Relaxed surfaces of TmBiO3 (R3c)

Miller indices refer to the conventional cell with roughly a = 6.0 Å, c = 15.1 Å. A slab's termination, or an adsorbate's site, needn't be the most stable one. Unless it was free, the lattice is the bulk crystal's, which may come from another functional.

A (01-12) slab (6 Bi, 18 O and 6 Tm atoms), relaxed in r2SCAN with the first 10 atoms held:
30
Lattice="5.9685 0 0 0 6.0373 0 0 0 26.0664" pbc="T T F"
O 4.926 2.168 11.894
O 4.027 5.187 11.894
Tm 0 0.127 11.994
Tm 2.984 3.145 11.994
O 1.602 1.615 12.689
O 1.383 4.634 12.689
Bi 0 2.717 13.795
Bi 2.984 5.735 13.795
O 5.41 0.584 14.172
O 3.543 3.603 14.172
O 1.009 2.149 7.704
O 1.976 5.168 7.704
Tm 0.133 0.143 7.901
Tm 2.851 3.161 7.901
O 4.333 1.607 8.422
O 4.62 4.625 8.422
Bi 5.87 2.721 9.612
Bi 3.083 5.74 9.612
O 0.533 0.535 9.913
O 2.451 3.554 9.913
O 0.92 2.342 16.018
O 2.064 5.36 16.018
Tm 5.914 0.165 16.264
Tm 3.039 3.184 16.264
O 4.147 1.421 16.852
O 4.806 4.439 16.852
Bi 0.166 2.885 18.009
Bi 2.818 5.903 18.009
O 0.858 0.713 18.195
O 2.127 3.732 18.195

A (11-20) slab (8 Bi, 24 O and 8 Tm atoms), relaxed in r2SCAN:
40
Lattice="6.0373 0 0 0.1368 8.4885 0 0 0 28.1356" pbc="T T F"
O 1.273 3.604 8.675
O 1.206 0.447 8.873
O 3.629 6.396 9.005
Bi 0.082 2.087 9.372
Bi 5.673 6.322 9.572
Tm 2.987 4.266 9.674
Tm 3.12 8.467 9.843
O 3.351 2.122 10.38
O 5.154 7.993 10.748
O 4.897 4.79 10.818
O 1.809 4.956 11.203
O 0.443 2.183 11.652
O 2.297 8.408 11.799
Tm 0.014 0.13 12.547
Bi 2.773 1.899 12.512
Tm 0.125 4.226 12.454
Bi 2.674 6.091 12.838
O 0.532 6.524 13.033
O 4.358 0.818 13.775
O 1.868 4.314 13.933
O 4.887 4.314 14.202
O 1.339 0.818 14.361
O 3.551 6.524 15.102
Bi 5.693 6.091 15.298
Tm 3.033 0.13 15.589
Bi 5.792 1.899 15.624
Tm 3.144 4.226 15.682
O 5.315 8.408 16.336
O 3.461 2.183 16.483
O 4.827 4.956 16.933
O 1.879 4.79 17.317
O 2.135 7.993 17.388
O 0.332 2.122 17.755
Tm 6.139 8.467 18.293
Tm 6.006 4.266 18.461
Bi 2.654 6.322 18.564
Bi 3.101 2.087 18.763
O 0.61 6.396 19.131
O 4.225 0.447 19.263
O 4.292 3.604 19.461

A (11-23) slab (10 Bi, 30 O and 10 Tm atoms), relaxed in r2SCAN with the first 16 atoms held:
50
Lattice="6.0373 0 0 2.9503 9.9079 0 0 0 27.7354" pbc="T T F"
O 3.466 6.655 11.587
O 2.1 2.679 11.878
Tm 6.096 3.578 12.415
Bi 5.667 0.11 12.763
O 3.535 0.454 13.344
O 4.566 4.53 13.635
O 1.547 4.728 13.729
Tm 3.077 6.275 13.694
Bi 2.648 2.807 14.042
O 5.118 7.26 14.05
O 6.553 2.14 14.144
O 8.137 8.072 14.435
Tm 6.096 8.971 14.972
Bi 5.667 5.504 15.32
O 3.535 5.847 15.901
O 1.615 0.015 16.192
Bi 5.298 9.258 7.87
O 3.36 9.63 8.414
O 4.379 4 8.703
Tm 6.021 5.475 8.947
O 3.217 0.818 9.03
Bi 5.469 2.077 8.982
O 1.113 3.551 8.952
O 2.022 6.263 9.052
O 5.134 7.493 9.092
Tm 2.954 8.054 9.919
Bi 2.745 4.463 10.085
O 6.035 5.22 10.993
O 5.101 2.007 11.126
O 7.523 9.073 11.125
Tm 2.99 0.813 11.184
O 4.389 9.241 11.289
Bi 5.564 7.318 11.794
O 4.7 0.268 16.211
Tm 6.292 1.771 16.292
O 2.291 2.769 16.544
O 6.487 7.527 16.594
Bi 2.735 8.317 16.624
O 5.346 3.615 17.005
Tm 3.103 4.59 17.676
Bi 2.945 1.199 17.969
O 0.734 1.359 18.535
O 7.384 5.347 18.58
Tm 6.231 7.232 18.661
O 4.655 5.671 18.835
O 8.06 8.479 18.858
O 3.605 2.941 19.074
Bi 5.788 3.893 19.091
O 5.1 8.832 19.598
Tm 3.336 9.679 19.812

A (10-10) slab (14 Bi, 42 O and 14 Tm atoms), relaxed in r2SCAN with the first 30 atoms held:
70
Lattice="5.9685 0 0 0 14.8719 0 0 0 26.3929" pbc="T T F"
O 4.586 6.564 11.096
O 1.383 14 11.096
O 5.41 1.607 11.179
O 0.559 9.043 11.179
Bi 2.984 0.663 11.375
Tm 2.984 4.945 11.375
Bi 2.984 8.099 11.375
Tm 2.984 12.381 11.375
O 1.043 4.085 11.851
O 4.926 11.521 11.851
O 4.367 4.085 12.819
O 1.602 11.521 12.819
O 2.425 6.564 12.902
O 3.543 14 12.902
Tm 0 2.466 13.098
Bi 0 5.62 13.098
Tm 0 9.902 13.098
Bi 0 13.056 13.098
O 1.941 1.607 13.574
O 4.027 9.043 13.574
O 4.586 1.607 14.542
O 1.383 9.043 14.542
O 0.559 4.085 14.625
O 5.41 11.521 14.625
Bi 2.984 3.142 14.821
Tm 2.984 7.424 14.821
Bi 2.984 10.578 14.821
Tm 2.984 14.86 14.821
O 4.926 6.564 15.297
O 1.043 14 15.297
O 2.422 4.332 7.391
O 3.547 11.768 7.391
Bi 2.94 6.248 7.795
Bi 3.029 13.684 7.795
Tm 3.078 2.544 8.234
O 4.917 6.001 8.204
Tm 2.891 9.98 8.234
O 1.051 13.437 8.204
O 4.996 1.627 8.364
O 0.972 9.063 8.364
O 1.698 1.421 9.327
O 4.271 8.857 9.327
Tm 5.881 7.368 9.507
Tm 0.088 14.804 9.507
Bi 5.846 3.131 9.717
Bi 0.122 10.567 9.717
O 3.711 3.585 9.91
O 2.017 6.484 9.887
O 2.257 11.021 9.91
O 3.952 13.92 9.887
O 2.244 1.557 16.298
O 3.725 8.993 16.298
O 1.766 6.509 16.495
O 4.202 13.945 16.495
Bi 0.144 0.606 16.596
Bi 5.825 8.042 16.596
Tm 5.941 4.791 16.659
Tm 0.028 12.227 16.659
O 4.16 3.666 16.874
O 1.809 11.102 16.874
O 4.995 6.539 17.922
O 0.974 13.975 17.922
O 1.21 3.832 18.031
O 4.759 11.268 18.031
Tm 2.853 2.591 18.067
Tm 3.116 10.027 18.067
Bi 2.886 6.286 18.394
Bi 3.083 13.722 18.394
O 3.46 0.76 18.943
O 2.509 8.196 18.943
